Relaxed surfaces of Ag3BiSe4 (C2/m)

Miller indices refer to the conventional cell with roughly a = 11.1 Å, b = 8.1 Å, c = 4.2 Å, beta = 90.9°. A slab's termination, or an adsorbate's site, needn't be the most stable one. Unless it was free, the lattice is the bulk crystal's, which may come from another functional.

A (42-1) slab with H added as an adsorbate (15 Ag, 5 Bi, 1 H and 20 Se atoms), relaxed in RPBE with the first 23 atoms held:
41
Lattice="8.1603 0 0 0.2639 12.0622 0 0 0 23.0654" pbc="T T F"
Se 3.818 2.45 5.069
Se 1.467 3.033 5.239
Ag 4.083 0.129 6.153
Bi 0.421 6.233 6.23
Se 8.323 8.967 6.295
Se 4.725 9.663 6.315
Ag 4.769 4.256 6.618
Ag 0.28 1.305 6.669
Se 2.767 6.102 7.597
Ag 1.59 3.57 7.951
Se 6.517 5.541 8.079
Bi 2.59 9.149 8.098
Ag 6.525 9.175 8.201
Se 6.708 0.407 8.421
Se 2.427 12.044 8.361
Ag 6.737 3.005 8.492
Se 8.302 8.72 10.078
Se 4.769 9.11 10.131
Ag 0.336 0.14 10.283
Bi 4.417 0.14 10.283
Ag 0.468 6.171 10.283
Ag 4.548 6.171 10.283
Se 4.328 3.233 10.435
Se 0.783 3.602 10.5
Ag 2.457 9.369 12.176
Se 6.597 0.251 12.306
Se 2.538 11.989 12.331
Ag 2.571 3.228 12.397
Bi 6.569 3.168 12.441
Se 2.623 6.8 12.511
Ag 7.597 8.774 12.62
Se 6.429 6.216 12.874
Ag 4.702 10.996 13.609
Ag 0.642 11.065 13.916
Ag 4.424 7.888 14.047
Se 0.735 3.334 14.295
Bi 0.549 6.087 14.343
Se 4.403 2.856 14.361
H 4.44 4.295 14.719
Se 7.792 9.189 15.334
Se 5.425 9.601 15.667

A (42-1) slab with H added as an adsorbate (15 Ag, 5 Bi, 1 H and 20 Se atoms), relaxed in RPBE with the first 23 atoms held:
41
Lattice="8.1603 0 0 0.2639 12.0622 0 0 0 23.0654" pbc="T T F"
Se 3.818 2.45 5.069
Se 1.467 3.033 5.239
Ag 4.083 0.129 6.153
Bi 0.421 6.233 6.23
Se 8.323 8.967 6.295
Se 4.725 9.663 6.315
Ag 4.769 4.256 6.618
Ag 0.28 1.305 6.669
Se 2.767 6.102 7.597
Ag 1.59 3.57 7.951
Se 6.517 5.541 8.079
Bi 2.59 9.149 8.098
Ag 6.525 9.175 8.201
Se 6.708 0.407 8.421
Se 2.427 12.044 8.361
Ag 6.737 3.005 8.492
Se 8.302 8.72 10.078
Se 4.769 9.11 10.131
Ag 0.336 0.14 10.283
Bi 4.417 0.14 10.283
Ag 0.468 6.171 10.283
Ag 4.548 6.171 10.283
Se 4.328 3.233 10.435
Se 0.753 3.625 10.492
Ag 2.444 9.346 12.117
Se 6.673 0.299 12.223
Se 2.411 11.94 12.15
Ag 2.55 3.173 12.421
Bi 6.676 3.203 12.374
Se 2.651 6.81 12.551
Ag 7.601 8.68 12.631
Se 6.388 6.209 13.048
Ag 0.619 11.013 13.861
Ag 4.391 8.022 14.071
Se 4.477 2.333 14.275
Se 0.729 3.333 14.337
Bi 0.571 6.076 14.409
Ag 5.245 11.941 14.815
Se 7.838 9.19 15.374
H 4.561 3.128 15.53
Se 5.474 9.608 15.774

A (42-1) slab with CO added as an adsorbate (15 Ag, 5 Bi, 1 C, 1 O and 20 Se atoms), relaxed in RPBE with the first 23 atoms held:
42
Lattice="8.1603 0 0 0.2639 12.0622 0 0 0 23.0654" pbc="T T F"
Se 3.818 2.45 5.069
Se 1.467 3.033 5.239
Ag 4.083 0.129 6.153
Bi 0.421 6.233 6.23
Se 8.323 8.967 6.295
Se 4.725 9.663 6.315
Ag 4.769 4.256 6.618
Ag 0.28 1.305 6.669
Se 2.767 6.102 7.597
Ag 1.59 3.57 7.951
Se 6.517 5.541 8.079
Bi 2.59 9.149 8.098
Ag 6.525 9.175 8.201
Se 6.708 0.407 8.421
Se 2.427 12.044 8.361
Ag 6.737 3.005 8.492
Se 8.302 8.72 10.078
Se 4.769 9.11 10.131
Ag 0.336 0.14 10.283
Bi 4.417 0.14 10.283
Ag 0.468 6.171 10.283
Ag 4.548 6.171 10.283
Se 4.328 3.233 10.435
Se 0.789 3.618 10.482
Ag 2.385 9.322 12.08
Se 2.382 11.877 12.141
Se 6.718 0.284 12.232
Ag 2.567 3.192 12.363
Se 2.584 6.794 12.444
Bi 6.486 3.235 12.464
Ag 7.566 9.126 12.542
Se 6.308 6.261 12.817
Ag 4.374 8.061 13.89
Bi 0.465 6.233 14.234
Se 4.36 2.697 14.254
Se 0.766 3.503 14.253
Ag 4.707 0.162 14.367
Ag 0.557 11.748 14.388
Se 7.629 9.412 15.132
Se 5.27 9.9 15.44
C 1.021 0.647 16.174
O 1.273 0.823 17.275

A (42-1) slab with CO added as an adsorbate (15 Ag, 5 Bi, 1 C, 1 O and 20 Se atoms), relaxed in RPBE with the first 23 atoms held:
42
Lattice="8.1603 0 0 0.2639 12.0622 0 0 0 23.0654" pbc="T T F"
Se 3.818 2.45 5.069
Se 1.467 3.033 5.239
Ag 4.083 0.129 6.153
Bi 0.421 6.233 6.23
Se 8.323 8.967 6.295
Se 4.725 9.663 6.315
Ag 4.769 4.256 6.618
Ag 0.28 1.305 6.669
Se 2.767 6.102 7.597
Ag 1.59 3.57 7.951
Se 6.517 5.541 8.079
Bi 2.59 9.149 8.098
Ag 6.525 9.175 8.201
Se 6.708 0.407 8.421
Se 2.427 12.044 8.361
Ag 6.737 3.005 8.492
Se 8.302 8.72 10.078
Se 4.769 9.11 10.131
Ag 0.336 0.14 10.283
Bi 4.417 0.14 10.283
Ag 0.468 6.171 10.283
Ag 4.548 6.171 10.283
Se 4.328 3.233 10.435
Se 0.699 3.632 10.587
Ag 6.539 7.617 11.864
Se 2.461 12.022 12.138
Se 6.601 0.363 12.256
Ag 2.414 2.914 12.442
Bi 6.229 3.145 12.45
Ag 8.181 9.971 12.428
Ag 2.855 9.524 12.566
Se 2.533 7.11 13.4
Se 6.475 6.202 14.008
Se 4.21 2.619 14.343
Ag 4.614 8.176 14.588
Ag 4.903 0.175 14.673
Se 8.113 9.86 15.09
Bi 0.534 7.135 15.243
Se 5.836 10.058 15.878
Se 1.046 2.942 17.196
C 7.709 3.117 18.037
O 6.696 3.236 18.608

A (42-1) slab (15 Ag, 5 Bi and 20 Se atoms), relaxed in RPBE with the first 23 atoms held:
40
Lattice="8.1603 0 0 0.2639 12.0622 0 0 0 23.0654" pbc="T T F"
Se 3.818 2.45 5.069
Se 1.467 3.033 5.239
Ag 4.083 0.129 6.153
Bi 0.421 6.233 6.23
Se 8.323 8.967 6.295
Se 4.725 9.663 6.315
Ag 4.769 4.256 6.618
Ag 0.28 1.305 6.669
Se 2.767 6.102 7.597
Ag 1.59 3.57 7.951
Se 6.517 5.541 8.079
Bi 2.59 9.149 8.098
Ag 6.525 9.175 8.201
Se 6.708 0.407 8.421
Se 2.427 12.044 8.361
Ag 6.737 3.005 8.492
Se 8.302 8.72 10.078
Se 4.769 9.11 10.131
Ag 0.336 0.14 10.283
Bi 4.417 0.14 10.283
Ag 0.468 6.171 10.283
Ag 4.548 6.171 10.283
Se 4.328 3.233 10.435
Se 0.794 3.622 10.486
Ag 2.365 9.337 12.081
Se 2.389 11.936 12.147
Se 6.671 0.301 12.204
Ag 2.572 3.169 12.362
Bi 6.506 3.204 12.467
Se 2.593 6.798 12.489
Ag 7.524 8.764 12.619
Se 6.338 6.238 12.992
Ag 0.655 11.04 13.896
Ag 4.332 8.092 13.952
Se 4.371 2.684 14.247
Se 0.78 3.374 14.27
Bi 0.53 6.111 14.349
Ag 4.745 0.157 14.409
Se 7.638 9.308 15.331
Se 5.289 9.901 15.491

A (110) slab (12 Ag, 4 Bi and 16 Se atoms), relaxed in r2SCAN with the first 12 atoms held:
32
Lattice="7.9827 0 0 -3.6644 7.1595 0 0 0 27.4932" pbc="T T F"
Se 2.076 1.189 12.158
Se 6.414 1.535 12.183
Se 4.235 4.769 12.158
Se 0.591 5.114 12.183
Ag 0 0 13.747
Ag 3.991 0 13.747
Ag -1.832 3.58 13.747
Ag 2.159 3.58 13.747
Se 3.727 2.045 15.31
Se 0.084 2.391 15.335
Se -2.096 5.625 15.31
Se 2.243 5.97 15.335
Ag 1.486 0.819 8.256
Se 4.293 5.906 8.345
Ag 6.686 0.9 8.534
Se 1.978 3.249 8.829
Se 0.475 7.113 8.784
Se -1.592 3.428 8.869
Ag 2.386 5.775 10.318
Bi 4.143 2.335 10.369
Bi -1.639 5.836 10.526
Ag 0.232 2.449 10.559
Ag 1.927 1.131 16.934
Bi 0.134 4.904 16.967
Bi 5.999 1.245 17.125
Ag 4.092 4.964 17.175
Se 3.751 0.152 18.624
Se 0.181 0.331 18.664
Se 6.003 3.626 18.709
Ag 3.456 2.679 18.96
Se 2.185 4.834 19.148
Ag 0.673 2.76 19.237

A (11-1) slab (18 Ag, 6 Bi and 24 Se atoms), relaxed in r2SCAN:
48
Lattice="7.9827 0 0 -3.4747 13.2227 0 0 0 25.0453" pbc="T T F"
Se 2.1 2.69 7.374
Se 0.48 8.6 8.006
Ag 3.568 0.81 8.29
Se 6.214 1.957 8.326
Se 4.826 8.374 8.428
Ag 0.725 0.92 8.651
Bi 2.633 10.104 8.739
Bi 4.146 3.995 8.939
Ag -1.304 10.155 8.953
Ag 0.216 3.732 9.084
Se 0.456 11.946 9.672
Se -3.009 11.86 9.819
Se 6.493 5.533 9.95
Se 1.969 5.342 10.257
Ag 0.31 7.493 10.447
Ag 6.104 0.675 10.581
Ag 4.602 7.356 10.756
Ag 2.31 0.507 11
Se 4.064 2.639 11.343
Se 2.498 9.134 11.352
Se 0.26 2.056 11.914
Se -1.121 8.973 12.211
Ag 2.37 4.211 12.523
Bi 6.361 4.211 12.523
Ag 0.633 10.823 12.523
Bi 4.624 10.823 12.523
Se 2.387 12.673 12.834
Se 4.48 6.367 13.131
Se 0.676 5.784 13.703
Se -1.233 12.512 13.693
Ag 2.43 7.915 14.045
Ag 0.138 1.067 14.289
Ag -1.364 7.748 14.464
Ag 4.43 0.93 14.598
Se 2.771 3.08 14.788
Se 6.23 2.89 15.096
Se 4.274 9.785 15.227
Se 0.809 9.7 15.373
Ag 4.524 4.691 15.961
Bi 0.594 4.428 16.107
Ag 2.569 11.491 16.092
Bi -1.367 11.542 16.306
Ag 4.015 7.502 16.395
Se 7.897 0.049 16.617
Se -1.474 6.465 16.72
Ag 1.172 7.613 16.755
Se 0.785 13.045 17.039
Se 2.64 5.732 17.671

A (201) slab (12 Ag, 4 Bi and 16 Se atoms), relaxed in r2SCAN:
32
Lattice="8.0428 0 0 -3.9871 6.9849 0 0 0 27.7192" pbc="T T F"
Se 4.325 4.774 7.518
Se 0.455 4.681 7.667
Bi 4.285 2.424 8.862
Ag -1.637 5.726 8.855
Ag 2.394 5.8 8.881
Ag 0.425 2.588 9.102
Se 0.318 0.153 9.929
Se 0.425 6.487 10.426
Se 6.184 3.221 10.66
Se 2.599 3.113 10.866
Bi 6.458 0.844 12.171
Ag 2.515 0.924 12.21
Ag 4.452 4.397 12.316
Ag 0.476 4.55 12.284
Se -1.665 5.733 13.524
Se 0.394 2.251 13.693
Se 2.646 5.324 14.026
Se 4.705 1.842 14.195
Ag 2.565 3.025 15.435
Ag -1.412 3.178 15.403
Bi -3.418 6.731 15.548
Ag 0.525 6.651 15.509
Se 0.442 4.462 16.853
Se 4.899 4.354 17.059
Se 2.615 1.088 17.294
Se 6.71 0.437 17.79
Ag 2.615 4.986 18.617
Ag 0.646 1.775 18.838
Ag 4.677 1.849 18.864
Bi -1.245 5.151 18.858
Se 2.585 2.894 20.053
Se -1.285 2.801 20.202

A (42-1) slab (18 Ag, 6 Bi and 24 Se atoms), relaxed in r2SCAN:
48
Lattice="7.9827 0 0 0.2321 11.6228 0 0 0 24.792" pbc="T T F"
Se 3.51 2.265 6.455
Se 1.124 2.424 6.62
Ag 0.271 0.036 7.404
Bi 0.238 6.033 7.358
Se 8.149 8.804 7.519
Ag 4.077 0.072 7.601
Se 4.59 9.174 7.621
Ag 4.241 4.136 8.005
Ag 1.284 2.954 9.134
Se 6.189 5.509 9.119
Se 2.278 5.742 9.06
Se 6.432 0.437 9.419
Bi 2.449 8.776 9.358
Ag 6.405 2.978 9.482
Ag 6.385 8.853 9.482
Se 2.028 0.019 9.559
Ag 4.3 5.899 11.26
Se 4.6 8.731 11.341
Ag 0.181 0.098 11.39
Bi 4.291 0.12 11.405
Se 4.124 3.062 11.408
Se 8.125 8.514 11.39
Ag 0.328 5.976 11.469
Se 0.564 3.416 11.595
Se 2.249 11.405 13.197
Ag 2.485 8.845 13.323
Se 6.44 0.136 13.384
Ag 2.4 3.1 13.402
Bi 6.272 3.078 13.387
Se 2.671 6.307 13.401
Se 6.196 6.09 13.451
Ag 6.496 8.922 13.532
Se 0.553 3.179 15.233
Ag 4.158 0.22 15.31
Ag 4.41 5.967 15.31
Se 4.131 2.761 15.373
Bi 0.364 6.044 15.434
Ag 1.297 0.244 15.658
Se 0.535 9.079 15.732
Se 4.607 9.312 15.673
Ag 6.554 10.685 16.787
Ag 6.487 3.126 17.191
Se 6.206 5.647 17.171
Se 2.647 6.017 17.273
Ag 2.31 3.162 17.388
Bi 2.575 8.788 17.434
Se 1.457 0.774 18.171
Se 7.054 0.933 18.337

A (20-1) slab (24 Ag, 8 Bi and 32 Se atoms), relaxed in r2SCAN with the first 24 atoms held:
64
Lattice="7.9827 0 0 -0.1897 13.9342 0 0 0 27.8531" pbc="T T F"
Ag 0.327 2.533 12.252
Ag 4.318 2.533 12.252
Bi 2.275 6.016 12.252
Ag 6.267 6.016 12.252
Ag 0.232 9.5 12.252
Ag 4.223 9.5 12.252
Ag 2.18 12.983 12.252
Bi 6.172 12.983 12.252
Se 0.063 4.719 13.612
Se 3.96 11.686 13.612
Se 6.394 1.468 13.927
Se 4.402 4.864 13.927
Se 2.308 8.435 13.927
Se 0.316 11.831 13.927
Se 2.75 1.613 14.241
Se 6.646 8.58 14.241
Bi 0.538 0.315 15.601
Ag 4.529 0.315 15.601
Ag 2.486 3.799 15.601
Ag 6.477 3.799 15.601
Ag 0.443 7.283 15.601
Bi 4.434 7.283 15.601
Ag 2.391 10.766 15.601
Ag 6.383 10.766 15.601
Se 0.19 2.358 7.407
Se 6.011 6.008 7.483
Se 6.414 13.035 7.501
Se 2.39 6.079 7.615
Bi 4.185 11.725 8.667
Ag 6.29 1.264 8.809
Bi 0.176 4.782 8.754
Ag 2.058 1.371 8.859
Ag 6.176 8.127 8.93
Ag 4.201 4.847 8.98
Ag 2.062 8.162 9.04
Ag 0.08 11.866 9.016
Se 4.177 0.177 9.981
Se 1.839 10.455 10.154
Se 5.907 3.356 10.264
Se 5.894 10.427 10.352
Se 2.466 3.665 10.596
Se 0.119 7.219 10.831
Se 0.601 0.33 10.941
Se 4.416 7.3 10.954
Se 2.212 6.001 16.912
Se 6.19 12.966 16.899
Se 2.504 13.046 17.022
Se 0.347 2.667 17.257
Se 4.712 9.839 17.501
Se 4.889 2.975 17.589
Se 0.784 9.811 17.699
Se 6.619 6.155 17.872
Ag 2.543 8.4 18.837
Ag 0.562 12.104 18.813
Ag 6.594 1.484 18.873
Ag 4.43 12.139 18.923
Ag 0.755 4.961 18.994
Ag 4.506 5.067 19.045
Bi 2.637 1.55 19.099
Bi 6.421 8.541 19.186
Se 0.423 0.253 20.238
Se 4.785 0.324 20.371
Se 2.623 3.973 20.446
Se 4.192 7.231 20.352

A (100) slab (9 Ag, 3 Bi and 12 Se atoms), relaxed in r2SCAN with the first 8 atoms held:
24
Lattice="4.1805 0 0 0 8.077 0 0 0 28.3581" pbc="T T F"
Se 0.447 4.038 12.745
Ag 2.061 2.019 12.856
Ag 2.061 6.058 12.856
Se 3.676 0 12.966
Ag 0 0 15.613
Se 2.09 1.969 15.613
Bi 0 4.038 15.613
Se 2.09 6.108 15.613
Se 0.422 0 7.21
Ag 1.968 2.074 7.432
Se 3.62 4.038 7.4
Ag 1.968 6.003 7.432
Bi 0.066 0 9.974
Ag 0.028 4.038 9.975
Se 2.124 2.077 10.212
Se 2.124 6 10.212
Se 0.519 0 18.37
Ag 2.148 2.059 18.402
Se 3.819 4.038 18.401
Ag 2.148 6.018 18.402
Ag 0.304 4.038 21.048
Bi 0.247 0 21.102
Se 2.266 2.097 21.128
Se 2.266 5.98 21.128

A (001) slab (18 Ag, 6 Bi and 24 Se atoms), relaxed in r2SCAN with the first 20 atoms held:
48
Lattice="6.8358 0 0 -2.7077 13.0335 0 0 0 27.0008" pbc="T T F"
Bi 4.415 3.233 11.41
Ag 2.029 6.491 11.41
Bi -0.357 9.749 11.41
Ag 4.093 13.008 11.41
Se -0.111 4.924 11.887
Se 1.953 11.441 11.887
Se 5.62 1.55 13.5
Ag 0.979 3.22 13.5
Se 3.174 4.89 13.5
Ag 5.429 6.478 13.5
Se 0.848 8.067 13.5
Ag 3.043 9.736 13.5
Se -1.597 11.406 13.5
Ag 0.657 12.995 13.5
Se 2.069 1.515 15.114
Se 4.133 8.032 15.114
Bi 4.38 3.207 15.591
Ag 1.994 6.465 15.591
Bi -0.392 9.724 15.591
Ag 4.058 12.982 15.591
Bi -0.425 9.922 7.275
Se 1.822 11.313 7.475
Se -0.387 4.466 7.933
Se 5.134 2.525 8.472
Ag -0.045 0.642 8.671
Se 0.597 8.085 8.967
Ag 2.923 9.701 9.229
Se -1.76 11.344 9.157
Ag 1.226 3.216 9.442
Ag 5.413 6.368 9.385
Ag 0.988 12.856 9.368
Se 3.157 5.07 9.57
Se 2.228 1.349 10.832
Se 4.129 8.068 10.85
Se -0.088 4.768 16.145
Se 2.04 11.22 16.29
Ag 1.022 2.882 17.515
Se 0.619 7.799 17.481
Se -1.498 11.523 17.468
Ag 0.678 12.866 17.734
Se 5.488 1.424 17.806
Ag 5.446 6.34 17.762
Ag 3.483 9.663 17.814
Se 3.318 4.839 17.888
Ag 2.459 7.394 19.067
Se 2.174 1.467 19.372
Se 4.768 8.105 19.498
Bi 4.313 3.014 19.623

A (111) slab (18 Ag, 6 Bi and 24 Se atoms), relaxed in r2SCAN with the first 20 atoms held:
48
Lattice="8.0428 0 0 3.5684 13.1977 0 0 0 24.9862" pbc="T T F"
Bi 1.609 4.138 10.739
Ag 5.631 4.138 10.739
Bi 3.393 10.737 10.739
Ag 7.415 10.737 10.739
Se 7.511 5.965 11.594
Se 9.295 12.564 11.594
Se 3.341 6.063 12.051
Se 5.125 12.662 12.051
Ag 3.637 1.118 12.493
Ag 7.658 1.118 12.493
Ag 5.421 7.717 12.493
Ag 9.443 7.717 12.493
Se 5.718 2.772 12.935
Se 7.502 9.371 12.935
Se 1.547 2.87 13.392
Se 3.331 9.469 13.392
Ag 3.428 4.697 14.247
Bi 7.449 4.697 14.247
Ag 5.212 11.296 14.247
Bi 9.233 11.296 14.247
Bi 3.691 3.662 7.288
Se 1.868 5.489 7.943
Ag 7.676 4.189 8.197
Se 3.555 12.14 8.281
Se 5.413 5.364 8.394
Se 7.368 11.962 8.478
Se 9.972 9.182 8.842
Ag 5.856 0.352 8.858
Ag 3.661 7.304 8.933
Ag 1.927 0.426 8.951
Se 7.94 1.925 9.386
Se 3.802 2.134 9.535
Ag 8.09 7.948 9.936
Se 5.481 8.848 10.084
Se 5.361 6.586 14.903
Ag 2.752 7.486 15.05
Se 3.472 0.103 15.451
Se 7.377 0.312 15.6
Ag 5.348 1.81 16.035
Ag 1.418 1.885 16.128
Se 8.913 6.252 16.144
Ag 7.181 8.13 16.053
Se 3.474 3.473 16.509
Se 5.43 10.071 16.593
Se 7.287 3.294 16.706
Ag 3.167 11.246 16.789
Se 8.975 9.945 17.044
Bi 7.152 11.772 17.699
